Relaxed structures from a DFT study of these cases:
- a 2-atom Ir cluster on hydroxylated monoclinic HfO2(-111), with 2.3 terminal OH and 2.3 bridging OH per nm²
- a single Ir adatom on hydroxylated monoclinic HfO2(-111), with 2.3 terminal OH and 2.3 bridging OH per nm²
- a 3-atom Ir cluster on hydroxylated monoclinic HfO2(-111), with 2.3 terminal OH and 2.3 bridging OH per nm²

They can include metastable forms and reference structures, such as a clean host or a free molecule. Learned potentials proposed many of the starting structures, and made any amorphous part.

A slab (H12Hf36IrO78, net moment 1 μB), relaxed in r2SCAN+rVV10 with the first 45 atoms held:
127
Lattice="11.8704 0 0 -4.9449 11.0328 0 0 0 29.8" pbc="T T F"
H 5.752 0.768 2.002
H 0.146 4.445 2.002
H 6.412 8.123 2.002
O 6.536 0.736 2.554
O 0.931 4.414 2.554
O 7.197 8.091 2.554
H 7.313 2.318 2.788
H 1.708 5.995 2.788
H -3.897 9.673 2.788
O 7.826 3.063 3.194
O 2.221 6.74 3.194
O -3.384 10.418 3.194
O 10.59 0.437 3.717
O 4.985 4.115 3.717
O -0.62 7.792 3.717
O 4.18 0.523 3.891
O -1.425 4.201 3.891
O 4.84 7.878 3.891
O 1.743 1.993 4.308
Hf 9.5 2.306 4.263
O 8.008 5.67 4.308
Hf 3.895 5.984 4.263
O 2.403 9.348 4.308
Hf -1.71 9.662 4.263
Hf 6.26 0.164 4.484
O 8.253 0.694 4.527
Hf 3.756 2.563 4.467
Hf 0.655 3.842 4.484
O 2.648 4.372 4.527
Hf -1.849 6.241 4.467
Hf 6.92 7.519 4.484
O -2.957 8.05 4.527
Hf 4.416 9.918 4.467
Hf 0.508 0.409 4.787
Hf 6.773 4.087 4.787
Hf 1.168 7.764 4.787
O 5.818 2.115 5.187
O 0.212 5.793 5.187
O 6.478 9.47 5.187
O -0.556 2.245 5.378
O 5.71 5.923 5.378
O 0.105 9.6 5.378
O 8.502 3.201 5.728
O 2.897 6.879 5.728
O -2.708 10.556 5.728
O 3.704 2.779 6.433
O -1.912 6.453 6.438
O 4.375 10.137 6.435
O 6.619 0.145 6.791
O 1.002 3.838 6.777
O 7.284 7.522 6.802
O 6.473 3.98 6.943
O 0.858 7.649 6.942
O 0.195 0.292 6.95
Hf 5.488 1.981 7.298
Hf -0.12 5.659 7.288
Hf 6.158 9.338 7.299
Hf 5.995 5.965 7.546
O 4.231 0.411 7.582
Hf -0.266 2.284 7.55
O -1.393 4.087 7.606
O 4.882 7.762 7.573
Hf 0.38 9.631 7.564
O 9.63 1.666 7.719
O 4.032 5.362 7.701
Hf 2.908 7.169 7.748
O -1.598 9.042 7.677
Hf 8.511 3.485 7.754
Hf -2.694 10.875 7.753
Hf 8.35 0.098 7.988
Hf 2.75 3.794 7.982
Hf -2.853 7.485 8.013
O 1.761 1.825 8.323
O 2.436 9.147 8.338
O 8.031 5.473 8.358
O 7.223 1.946 8.516
O 1.625 5.63 8.506
O -3.973 9.329 8.566
O -1.077 6.668 8.842
O 4.542 2.996 8.853
O 5.152 10.237 8.873
O -0.265 2.596 9.576
O 6.02 6.32 9.588
O 0.375 9.824 9.598
O 8.788 3.528 9.925
O 3.219 7.199 9.911
O -2.297 10.971 9.852
O 2.441 3.674 10.078
O -3.21 7.356 10.127
O 3.059 11.01 10.093
Hf 1.458 1.717 10.53
Hf 7.749 5.371 10.49
Hf 2.125 9.017 10.488
O 0.166 0.133 10.689
O 5.529 1.404 10.805
Hf 7.559 1.921 10.799
Hf 4.499 3.258 10.822
O -0.006 5.058 10.756
Hf 1.984 5.609 10.806
Hf -1.111 6.869 10.799
Hf -3.557 9.421 10.802
Hf 5.136 10.574 10.817
Hf -1.274 3.474 11.036
O 6.49 3.789 10.953
O 0.91 7.427 11.009
Hf 5.011 7.174 11.063
O 6.36 8.794 11.09
Hf -0.591 10.781 11.134
O -1.541 8.833 11.329
O 9.647 1.558 11.39
O 4.073 5.288 11.422
O -2.357 5.339 11.587
O 3.925 8.995 11.556
O 3.202 1.891 11.787
O 0.357 2.72 12.13
O 6.65 6.286 12.147
O 1.137 10.023 12.105
H 0.89 3.461 12.527
H 1.63 10.763 12.534
O 7.305 1.381 12.738
O 1.711 4.981 12.725
H 7.156 6.882 12.707
Ir 2.341 0.354 12.775
O -3.444 9.608 13.055
H 8.101 1.362 13.276
H 2.502 4.928 13.268
H -2.791 9.027 13.466

A slab (H12Hf36IrO78, net moment 1 μB), relaxed in r2SCAN+rVV10 with the first 45 atoms held:
127
Lattice="11.8704 0 0 -4.9449 11.0328 0 0 0 29.8" pbc="T T F"
H 5.752 0.768 2.002
H 0.146 4.445 2.002
H 6.412 8.123 2.002
O 6.536 0.736 2.554
O 0.931 4.414 2.554
O 7.197 8.091 2.554
H 7.313 2.318 2.788
H 1.708 5.995 2.788
H -3.897 9.673 2.788
O 7.826 3.063 3.194
O 2.221 6.74 3.194
O -3.384 10.418 3.194
O 10.59 0.437 3.717
O 4.985 4.115 3.717
O -0.62 7.792 3.717
O 4.18 0.523 3.891
O -1.425 4.201 3.891
O 4.84 7.878 3.891
O 1.743 1.993 4.308
Hf 9.5 2.306 4.263
O 8.008 5.67 4.308
Hf 3.895 5.984 4.263
O 2.403 9.348 4.308
Hf -1.71 9.662 4.263
Hf 6.26 0.164 4.484
O 8.253 0.694 4.527
Hf 3.756 2.563 4.467
Hf 0.655 3.842 4.484
O 2.648 4.372 4.527
Hf -1.849 6.241 4.467
Hf 6.92 7.519 4.484
O -2.957 8.05 4.527
Hf 4.416 9.918 4.467
Hf 0.508 0.409 4.787
Hf 6.773 4.087 4.787
Hf 1.168 7.764 4.787
O 5.818 2.115 5.187
O 0.212 5.793 5.187
O 6.478 9.47 5.187
O -0.556 2.245 5.378
O 5.71 5.923 5.378
O 0.105 9.6 5.378
O 8.502 3.201 5.728
O 2.897 6.879 5.728
O -2.708 10.556 5.728
O 3.693 2.779 6.436
O -1.889 6.464 6.433
O 4.366 10.139 6.431
O 6.609 0.161 6.777
O 1.02 3.845 6.804
O 7.281 7.5 6.792
O 0.21 0.305 6.941
O 6.465 3.975 6.94
O 0.856 7.648 6.95
Hf 5.486 1.979 7.286
Hf -0.106 5.659 7.298
Hf 6.149 9.334 7.297
Hf -0.269 2.288 7.545
Hf 0.396 9.638 7.549
O 4.213 0.411 7.598
O -1.383 4.086 7.563
Hf 5.987 5.952 7.563
O 4.892 7.767 7.573
O 9.64 1.684 7.705
Hf 8.514 3.496 7.747
O 4.008 5.363 7.68
O -1.578 9.021 7.725
Hf 2.911 7.2 7.753
Hf -2.699 10.844 7.753
Hf 8.357 0.121 7.98
Hf 2.754 3.811 8.013
Hf -2.858 7.456 7.985
O 8.043 5.468 8.339
O 2.421 9.18 8.323
O 1.765 1.793 8.362
O 7.232 1.955 8.502
O -3.985 9.304 8.512
O 1.636 5.652 8.566
O 4.53 2.986 8.843
O -1.113 6.553 8.873
O 5.203 10.347 8.854
O -0.241 2.658 9.582
O 5.985 6.155 9.593
O 0.399 9.966 9.571
O 3.317 7.297 9.845
O 8.828 3.522 9.911
O -2.418 10.884 9.927
O 8.051 0.001 10.075
O 2.399 3.684 10.126
O -3.201 7.34 10.087
Hf 1.49 1.697 10.491
Hf 7.736 5.341 10.488
Hf 2.125 9.076 10.523
O 0.831 7.497 10.669
O 5.605 1.386 10.764
Hf 7.596 1.933 10.806
Hf 4.499 3.195 10.798
Hf 2.056 5.75 10.803
Hf -1.122 6.902 10.814
O 6.194 8.765 10.807
Hf -3.644 9.278 10.795
Hf 5.164 10.614 10.822
O 0.23 0.118 10.948
O 6.523 3.754 11.006
Hf -0.607 10.832 11.036
Hf -1.249 3.5 11.061
O 0.103 5.126 11.1
Hf 5.021 7.106 11.13
O 4.075 5.158 11.324
O 9.687 1.615 11.42
O -1.556 8.916 11.39
O -2.335 5.322 11.549
O 3.252 1.664 11.583
O 3.864 9.244 11.785
O 0.392 2.613 12.146
O 6.749 6.354 12.102
O 1.028 10.076 12.126
H 7.243 7.102 12.522
H 1.563 10.819 12.521
O 7.329 1.298 12.724
H 0.9 3.231 12.68
O -3.897 8.728 12.733
Ir 2.998 7.698 12.763
O 2.163 5.925 13.069
H 8.124 1.238 13.261
H -3.098 8.701 13.265
H 2.801 5.356 13.518

A slab (H12Hf36IrO78, net moment 1 μB), relaxed in r2SCAN+rVV10 with the first 45 atoms held:
127
Lattice="11.8704 0 0 -4.9449 11.0328 0 0 0 29.8" pbc="T T F"
H 5.752 0.768 2.002
H 0.146 4.445 2.002
H 6.412 8.123 2.002
O 6.536 0.736 2.554
O 0.931 4.414 2.554
O 7.197 8.091 2.554
H 7.313 2.318 2.788
H 1.708 5.995 2.788
H -3.897 9.673 2.788
O 7.826 3.063 3.194
O 2.221 6.74 3.194
O -3.384 10.418 3.194
O 10.59 0.437 3.717
O 4.985 4.115 3.717
O -0.62 7.792 3.717
O 4.18 0.523 3.891
O -1.425 4.201 3.891
O 4.84 7.878 3.891
O 1.743 1.993 4.308
Hf 9.5 2.306 4.263
O 8.008 5.67 4.308
Hf 3.895 5.984 4.263
O 2.403 9.348 4.308
Hf -1.71 9.662 4.263
Hf 6.26 0.164 4.484
O 8.253 0.694 4.527
Hf 3.756 2.563 4.467
Hf 0.655 3.842 4.484
O 2.648 4.372 4.527
Hf -1.849 6.241 4.467
Hf 6.92 7.519 4.484
O -2.957 8.05 4.527
Hf 4.416 9.918 4.467
Hf 0.508 0.409 4.787
Hf 6.773 4.087 4.787
Hf 1.168 7.764 4.787
O 5.818 2.115 5.187
O 0.212 5.793 5.187
O 6.478 9.47 5.187
O -0.556 2.245 5.378
O 5.71 5.923 5.378
O 0.105 9.6 5.378
O 8.502 3.201 5.728
O 2.897 6.879 5.728
O -2.708 10.556 5.728
O 3.696 2.788 6.435
O -1.903 6.456 6.437
O 4.383 10.149 6.431
O 6.615 0.148 6.796
O 1.011 3.844 6.783
O 7.288 7.529 6.801
O 0.198 0.294 6.947
O 6.476 3.987 6.942
O 0.861 7.639 6.949
Hf 5.468 1.995 7.327
Hf -0.106 5.651 7.293
Hf 6.156 9.339 7.293
Hf -0.271 2.294 7.523
Hf 5.999 5.97 7.544
O 4.881 7.765 7.549
O 4.227 0.406 7.587
O -1.397 4.095 7.584
Hf 0.391 9.627 7.553
O 9.631 1.667 7.717
O 4.042 5.364 7.715
O -1.603 9.041 7.676
Hf -2.687 10.873 7.749
Hf 8.506 3.489 7.751
Hf 2.912 7.166 7.751
Hf 8.346 0.104 7.977
Hf 2.786 3.782 8.022
Hf -2.844 7.482 7.999
O 1.746 1.826 8.315
O 2.455 9.148 8.311
O 8.029 5.476 8.355
O 7.226 1.952 8.512
O 1.64 5.605 8.537
O -3.974 9.335 8.571
O 4.53 2.984 8.87
O -1.071 6.666 8.852
O 5.156 10.224 8.88
O -0.285 2.633 9.549
O 6.04 6.38 9.581
O 0.385 9.779 9.568
O 8.783 3.535 9.92
O 3.216 7.224 9.904
O -2.326 10.985 9.878
O -3.204 7.372 10.111
O 3.051 11.016 10.073
O 2.465 3.614 10.165
Hf 1.398 1.724 10.45
Hf 7.762 5.389 10.486
Hf 2.137 9.015 10.468
O 0.162 0.168 10.665
O 5.485 1.417 10.789
Hf 7.526 1.92 10.787
O -0.016 5.073 10.765
Hf 1.98 5.614 10.829
Hf -1.109 6.891 10.809
Hf -3.55 9.414 10.759
Hf 5.126 10.603 10.812
Hf 4.54 3.348 10.954
Hf -1.288 3.495 11.033
O 6.528 3.815 10.982
O 0.915 7.429 11.032
Hf 5.021 7.207 11.064
Hf -0.559 10.753 11.141
O 6.4 8.848 11.208
O 9.637 1.566 11.376
O 4.082 5.382 11.414
O -1.592 8.859 11.371
O 3.942 9.019 11.536
O -2.358 5.359 11.581
O 0.332 2.714 12.1
O 6.659 6.293 12.13
O 1.17 10.017 12.091
H 0.88 3.466 12.479
H 1.654 10.772 12.517
O 3.74 2.664 12.64
Ir 2.841 0.997 12.704
O 7.309 1.328 12.713
O 1.727 4.918 12.711
H 7.168 6.817 12.755
O -3.303 10.348 12.77
H 8.106 1.315 13.248
H 2.529 4.623 13.16
H -4.116 10.599 13.224

A slab (H12Hf36IrO78, net moment 1 μB), relaxed in PBEsol with the first 45 atoms held:
127
Lattice="11.8704 0 0 -4.9449 11.0328 0 0 0 29.8" pbc="T T F"
H 5.752 0.768 2.002
H 0.146 4.445 2.002
H 6.412 8.123 2.002
O 6.536 0.736 2.554
O 0.931 4.414 2.554
O 7.197 8.091 2.554
H 7.313 2.318 2.788
H 1.708 5.995 2.788
H -3.897 9.673 2.788
O 7.826 3.063 3.194
O 2.221 6.74 3.194
O -3.384 10.418 3.194
O 10.59 0.437 3.717
O 4.985 4.115 3.717
O -0.62 7.792 3.717
O 4.18 0.523 3.891
O -1.425 4.201 3.891
O 4.84 7.878 3.891
O 1.743 1.993 4.308
Hf 9.5 2.306 4.263
O 8.008 5.67 4.308
Hf 3.895 5.984 4.263
O 2.403 9.348 4.308
Hf -1.71 9.662 4.263
Hf 6.26 0.164 4.484
O 8.253 0.694 4.527
Hf 3.756 2.563 4.467
Hf 0.655 3.842 4.484
O 2.648 4.372 4.527
Hf -1.849 6.241 4.467
Hf 6.92 7.519 4.484
O -2.957 8.05 4.527
Hf 4.416 9.918 4.467
Hf 0.508 0.409 4.787
Hf 6.773 4.087 4.787
Hf 1.168 7.764 4.787
O 5.818 2.115 5.187
O 0.212 5.793 5.187
O 6.478 9.47 5.187
O -0.556 2.245 5.378
O 5.71 5.923 5.378
O 0.105 9.6 5.378
O 8.502 3.201 5.728
O 2.897 6.879 5.728
O -2.708 10.556 5.728
O 3.694 2.785 6.436
O -1.887 6.466 6.432
O 4.367 10.142 6.43
O 6.607 0.166 6.776
O 1.021 3.85 6.807
O 7.28 7.504 6.792
O 0.214 0.306 6.939
O 6.468 3.975 6.937
O 0.858 7.649 6.947
Hf 5.483 1.977 7.279
Hf -0.106 5.657 7.292
Hf 6.146 9.331 7.292
Hf -0.265 2.293 7.543
Hf 0.398 9.643 7.546
O 4.208 0.412 7.588
O -1.385 4.087 7.555
Hf 5.99 5.956 7.558
O 4.889 7.767 7.565
O 9.642 1.688 7.71
Hf 8.51 3.496 7.746
O 4.009 5.367 7.683
O -1.58 9.024 7.726
Hf 2.905 7.202 7.754
Hf -2.704 10.843 7.753
Hf 8.359 0.126 7.98
Hf 2.755 3.819 8.02
Hf -2.856 7.46 7.986
O 8.04 5.469 8.337
O 2.413 9.186 8.321
O 1.76 1.795 8.363
O 7.231 1.955 8.503
O -3.988 9.302 8.517
O 1.637 5.657 8.57
O 4.529 2.985 8.838
O -1.112 6.552 8.868
O 5.202 10.343 8.852
O -0.24 2.672 9.58
O 5.983 6.152 9.587
O 0.391 9.977 9.566
O 3.321 7.307 9.841
O 8.826 3.523 9.911
O -2.427 10.886 9.928
O 8.054 0.007 10.068
O 2.403 3.689 10.129
O -3.2 7.342 10.08
Hf 1.488 1.697 10.489
Hf 7.734 5.342 10.487
Hf 2.116 9.089 10.523
O 0.826 7.507 10.667
O 5.603 1.395 10.766
Hf 7.595 1.941 10.794
Hf 4.492 3.192 10.791
Hf 2.063 5.771 10.806
Hf -1.124 6.903 10.807
O 6.179 8.774 10.825
Hf -3.648 9.28 10.784
Hf 5.156 10.615 10.82
O 0.224 0.119 10.957
O 6.522 3.755 11.012
Hf -0.605 10.834 11.04
Hf -1.247 3.504 11.062
O 0.111 5.137 11.124
Hf 5.031 7.088 11.132
O 4.076 5.157 11.33
O 9.68 1.623 11.427
O -1.568 8.921 11.393
O -2.329 5.325 11.536
O 3.252 1.665 11.575
O 3.842 9.274 11.808
O 0.389 2.616 12.142
O 6.766 6.369 12.089
O 1.031 10.1 12.114
H 7.271 7.166 12.48
H 1.587 10.883 12.488
H 0.902 3.279 12.636
O 7.321 1.231 12.697
Ir 3.005 7.712 12.734
O 7.971 8.637 12.707
O 2.191 5.959 13.082
H 8.138 1.138 13.214
H -3.071 8.583 13.211
H 2.842 5.392 13.539

A slab (H12Hf36IrO78, net moment 1 μB), relaxed in rev-vdW-DF2 with the first 45 atoms held:
127
Lattice="11.8704 0 0 -4.9449 11.0328 0 0 0 29.8" pbc="T T F"
H 5.752 0.768 2.002
H 0.146 4.445 2.002
H 6.412 8.123 2.002
O 6.536 0.736 2.554
O 0.931 4.414 2.554
O 7.197 8.091 2.554
H 7.313 2.318 2.788
H 1.708 5.995 2.788
H -3.897 9.673 2.788
O 7.826 3.063 3.194
O 2.221 6.74 3.194
O -3.384 10.418 3.194
O 10.59 0.437 3.717
O 4.985 4.115 3.717
O -0.62 7.792 3.717
O 4.18 0.523 3.891
O -1.425 4.201 3.891
O 4.84 7.878 3.891
O 1.743 1.993 4.308
Hf 9.5 2.306 4.263
O 8.008 5.67 4.308
Hf 3.895 5.984 4.263
O 2.403 9.348 4.308
Hf -1.71 9.662 4.263
Hf 6.26 0.164 4.484
O 8.253 0.694 4.527
Hf 3.756 2.563 4.467
Hf 0.655 3.842 4.484
O 2.648 4.372 4.527
Hf -1.849 6.241 4.467
Hf 6.92 7.519 4.484
O -2.957 8.05 4.527
Hf 4.416 9.918 4.467
Hf 0.508 0.409 4.787
Hf 6.773 4.087 4.787
Hf 1.168 7.764 4.787
O 5.818 2.115 5.187
O 0.212 5.793 5.187
O 6.478 9.47 5.187
O -0.556 2.245 5.378
O 5.71 5.923 5.378
O 0.105 9.6 5.378
O 8.502 3.201 5.728
O 2.897 6.879 5.728
O -2.708 10.556 5.728
O -1.893 6.464 6.448
O 4.362 10.14 6.446
O 3.689 2.779 6.451
O 6.612 0.162 6.792
O 1.024 3.846 6.821
O 7.283 7.501 6.808
O 0.21 0.302 6.957
O 6.464 3.971 6.956
O 0.856 7.645 6.967
Hf 5.485 1.979 7.301
Hf -0.107 5.658 7.315
Hf 6.148 9.334 7.313
O 4.209 0.409 7.617
Hf -0.266 2.288 7.57
O -1.387 4.083 7.581
Hf 5.989 5.952 7.588
O 4.888 7.766 7.596
Hf 0.398 9.639 7.574
O 9.64 1.678 7.723
O 4.007 5.358 7.698
O -1.579 9.015 7.743
Hf 8.507 3.488 7.766
Hf 2.904 7.194 7.774
Hf -2.706 10.836 7.772
Hf 8.356 0.115 8.014
Hf 2.752 3.805 8.048
Hf -2.86 7.45 8.019
O 1.762 1.789 8.395
O 8.041 5.463 8.371
O 2.419 9.178 8.356
O 7.227 1.948 8.539
O 1.632 5.647 8.607
O -3.991 9.297 8.551
O 4.534 2.979 8.88
O -1.114 6.542 8.912
O 5.207 10.341 8.893
O -0.248 2.655 9.624
O 5.976 6.144 9.632
O 0.389 9.96 9.61
O 3.32 7.296 9.887
O 8.83 3.514 9.95
O -2.418 10.877 9.966
O -3.205 7.333 10.135
O 3.106 11.026 10.126
O 2.399 3.676 10.174
Hf 1.49 1.689 10.539
Hf 7.733 5.332 10.536
Hf 2.122 9.07 10.573
O 0.824 7.494 10.716
O 5.605 1.375 10.814
Hf 4.495 3.182 10.847
Hf 7.596 1.928 10.868
Hf 2.057 5.748 10.863
Hf -1.129 6.89 10.866
O 6.188 8.755 10.864
Hf -3.646 9.271 10.855
Hf 5.16 10.604 10.875
O 0.226 0.112 11.009
Hf -1.25 3.489 11.125
O 6.521 3.747 11.07
Hf -0.61 10.819 11.098
O 0.103 5.119 11.167
Hf 5.019 7.088 11.193
O 4.073 5.146 11.394
O 9.683 1.606 11.493
O -1.563 8.906 11.461
O -2.341 5.311 11.617
O 3.248 1.652 11.652
O 3.854 9.242 11.87
O 0.393 2.599 12.215
O 6.753 6.343 12.167
O 1.027 10.069 12.193
H 7.251 7.104 12.591
H 1.568 10.824 12.594
O 7.318 1.286 12.798
H 0.908 3.219 12.759
Ir 2.99 7.687 12.826
O 7.962 8.712 12.805
O 2.166 5.913 13.156
H 8.116 1.225 13.347
H -3.103 8.685 13.347
H 2.809 5.34 13.617

A slab (H12Hf36Ir2O78), relaxed in r2SCAN+rVV10 with the first 45 atoms held:
128
Lattice="11.8704 0 0 -4.9449 11.0328 0 0 0 29.8" pbc="T T F"
H 5.752 0.768 2.002
H 0.146 4.445 2.002
H 6.412 8.123 2.002
O 6.536 0.736 2.554
O 0.931 4.414 2.554
O 7.197 8.091 2.554
H 7.313 2.318 2.788
H 1.708 5.995 2.788
H -3.897 9.673 2.788
O 7.826 3.063 3.194
O 2.221 6.74 3.194
O -3.384 10.418 3.194
O 10.59 0.437 3.717
O 4.985 4.115 3.717
O -0.62 7.792 3.717
O 4.18 0.523 3.891
O -1.425 4.201 3.891
O 4.84 7.878 3.891
O 1.743 1.993 4.308
Hf 9.5 2.306 4.263
O 8.008 5.67 4.308
Hf 3.895 5.984 4.263
O 2.403 9.348 4.308
Hf -1.71 9.662 4.263
Hf 6.26 0.164 4.484
O 8.253 0.694 4.527
Hf 3.756 2.563 4.467
Hf 0.655 3.842 4.484
O 2.648 4.372 4.527
Hf -1.849 6.241 4.467
Hf 6.92 7.519 4.484
O -2.957 8.05 4.527
Hf 4.416 9.918 4.467
Hf 0.508 0.409 4.787
Hf 6.773 4.087 4.787
Hf 1.168 7.764 4.787
O 5.818 2.115 5.187
O 0.212 5.793 5.187
O 6.478 9.47 5.187
O -0.556 2.245 5.378
O 5.71 5.923 5.378
O 0.105 9.6 5.378
O 8.502 3.201 5.728
O 2.897 6.879 5.728
O -2.708 10.556 5.728
O 3.706 2.765 6.441
O -1.9 6.456 6.426
O 4.348 10.108 6.43
O 6.614 0.158 6.802
O 1.01 3.832 6.802
O 7.271 7.508 6.775
O 0.207 0.309 6.947
O 0.857 7.655 6.939
O 6.472 3.961 6.952
Hf 5.484 1.976 7.287
Hf -0.105 5.666 7.292
Hf 6.147 9.333 7.292
O 4.225 0.412 7.629
Hf -0.278 2.288 7.592
O -1.385 4.099 7.583
Hf 5.99 5.954 7.553
O 4.891 7.755 7.6
Hf 0.396 9.633 7.563
O 9.611 1.685 7.71
Hf 8.534 3.515 7.742
O 4.021 5.344 7.679
O -1.587 9.047 7.698
Hf 2.91 7.181 7.759
Hf -2.706 10.856 7.757
Hf 8.381 0.067 7.996
Hf 2.753 3.799 7.994
Hf -2.862 7.48 7.958
O 8.033 5.496 8.321
O 1.775 1.807 8.355
O 2.408 9.14 8.362
O 7.239 1.939 8.547
O 1.632 5.643 8.511
O -3.995 9.313 8.513
O -1.089 6.672 8.828
O 5.208 10.329 8.827
O 4.556 2.956 8.879
O -0.274 2.594 9.611
O 5.969 6.15 9.594
O 0.403 9.921 9.611
O 8.81 3.615 9.915
O 3.254 7.226 9.889
O -2.429 10.88 9.92
O 2.433 3.689 10.089
O -3.225 7.361 10.051
O 3.097 10.935 10.094
Hf 1.456 1.737 10.493
Hf 7.739 5.381 10.486
Hf 7.571 1.96 10.637
Hf 2.136 9.017 10.595
Hf 4.495 3.205 10.835
O -0.008 5.13 10.772
Hf 1.982 5.641 10.821
Hf -1.13 6.946 10.776
O 6.094 8.742 10.813
Hf -3.663 9.272 10.794
Hf 5.249 10.647 10.835
O 5.66 1.381 10.943
O 0.87 7.471 10.892
O 0.274 0.108 11.021
O 6.528 3.749 11.016
Hf -0.635 10.821 11.04
O 9.707 1.647 11.109
Hf 4.983 7.025 11.136
Hf -1.277 3.613 11.19
O 4.055 5.178 11.438
O -1.604 8.949 11.391
O 3.269 1.667 11.549
O -2.346 5.468 11.562
O 0.482 2.75 12.079
O 6.715 6.345 12.122
O 3.458 8.177 12.139
O 0.927 9.955 12.167
H 7.215 7.113 12.514
H 0.981 3.452 12.558
O 7.941 8.643 12.703
H 1.539 10.482 12.716
O 1.685 5.127 12.754
Ir 8.908 1.152 12.918
Ir 3.952 9.865 12.99
O 9.643 3.125 13.073
H 2.451 5.176 13.331
H -3.147 8.621 13.26
H 9.366 3.725 13.769

A slab (H12Hf36Ir2O78, net moment 2 μB), relaxed in r2SCAN+rVV10 with the first 45 atoms held:
128
Lattice="11.8704 0 0 -4.9449 11.0328 0 0 0 29.8" pbc="T T F"
H 5.752 0.768 2.002
H 0.146 4.445 2.002
H 6.412 8.123 2.002
O 6.536 0.736 2.554
O 0.931 4.414 2.554
O 7.197 8.091 2.554
H 7.313 2.318 2.788
H 1.708 5.995 2.788
H -3.897 9.673 2.788
O 7.826 3.063 3.194
O 2.221 6.74 3.194
O -3.384 10.418 3.194
O 10.59 0.437 3.717
O 4.985 4.115 3.717
O -0.62 7.792 3.717
O 4.18 0.523 3.891
O -1.425 4.201 3.891
O 4.84 7.878 3.891
O 1.743 1.993 4.308
Hf 9.5 2.306 4.263
O 8.008 5.67 4.308
Hf 3.895 5.984 4.263
O 2.403 9.348 4.308
Hf -1.71 9.662 4.263
Hf 6.26 0.164 4.484
O 8.253 0.694 4.527
Hf 3.756 2.563 4.467
Hf 0.655 3.842 4.484
O 2.648 4.372 4.527
Hf -1.849 6.241 4.467
Hf 6.92 7.519 4.484
O -2.957 8.05 4.527
Hf 4.416 9.918 4.467
Hf 0.508 0.409 4.787
Hf 6.773 4.087 4.787
Hf 1.168 7.764 4.787
O 5.818 2.115 5.187
O 0.212 5.793 5.187
O 6.478 9.47 5.187
O -0.556 2.245 5.378
O 5.71 5.923 5.378
O 0.105 9.6 5.378
O 8.502 3.201 5.728
O 2.897 6.879 5.728
O -2.708 10.556 5.728
O 3.705 2.761 6.436
O -1.903 6.453 6.427
O 4.347 10.126 6.442
O 6.632 0.157 6.819
O 0.999 3.818 6.782
O 7.266 7.505 6.789
O 0.203 0.303 6.944
O 0.876 7.668 6.945
O 6.473 3.962 6.95
Hf 5.507 1.973 7.303
Hf -0.114 5.656 7.288
Hf 6.124 9.346 7.321
Hf 5.994 5.952 7.538
Hf 0.4 9.649 7.547
O 4.224 0.421 7.601
Hf -0.283 2.276 7.56
O -1.386 4.096 7.616
O 4.884 7.747 7.62
O 9.613 1.679 7.675
Hf 8.509 3.489 7.75
O 4.014 5.347 7.655
O -1.579 9.049 7.676
Hf -2.697 10.864 7.742
Hf 2.906 7.166 7.755
Hf 2.751 3.795 7.971
Hf -2.851 7.48 7.958
Hf 8.407 0.097 8.066
O 8.044 5.484 8.334
O 1.742 1.812 8.359
O 2.432 9.156 8.406
O 1.616 5.617 8.482
O -3.959 9.312 8.498
O 7.232 1.946 8.583
O -1.06 6.697 8.833
O 4.542 2.985 8.86
O 5.184 10.284 8.875
O -0.367 2.521 9.605
O 5.972 6.123 9.578
O 0.386 9.943 9.583
O 8.804 3.548 9.889
O 3.193 7.117 9.884
O -2.372 10.886 9.895
O 2.417 3.678 10.075
O -3.186 7.354 10.066
O 8.137 0.048 10.225
Hf 1.424 1.695 10.486
Hf 7.747 5.363 10.48
Hf 2.122 9.025 10.522
O -0.004 5.157 10.749
O 6.299 8.612 10.725
Hf -3.615 9.308 10.723
O 0.232 0.082 10.765
O 5.593 1.419 10.842
Hf 7.566 1.995 10.847
Hf 4.461 3.21 10.816
Hf 1.981 5.609 10.806
Hf -1.115 6.949 10.787
Hf 4.984 7.05 11.05
O 0.901 7.485 10.976
Hf 5.185 10.329 11.012
Hf -0.611 10.843 11.045
Hf -1.263 3.607 11.051
O 6.505 3.778 11.051
O -1.602 8.95 11.423
O 4.052 5.207 11.453
O -2.343 5.429 11.546
O 3.232 1.666 11.563
O 3.877 8.789 11.551
O 9.362 2.307 11.992
O 0.42 2.751 12.048
O 6.696 6.326 12.121
O 1.046 10.026 12.106
H 0.936 3.443 12.526
H 7.177 7.045 12.565
H 1.555 10.729 12.578
O 1.688 5.082 12.743
O -3.957 9.042 12.818
O 7.295 1.203 12.897
Ir 9.412 0.68 13.169
H 2.459 5.071 13.317
H -3.153 9.044 13.35
Ir 6.247 10.365 13.493
H 6.979 1.776 13.603
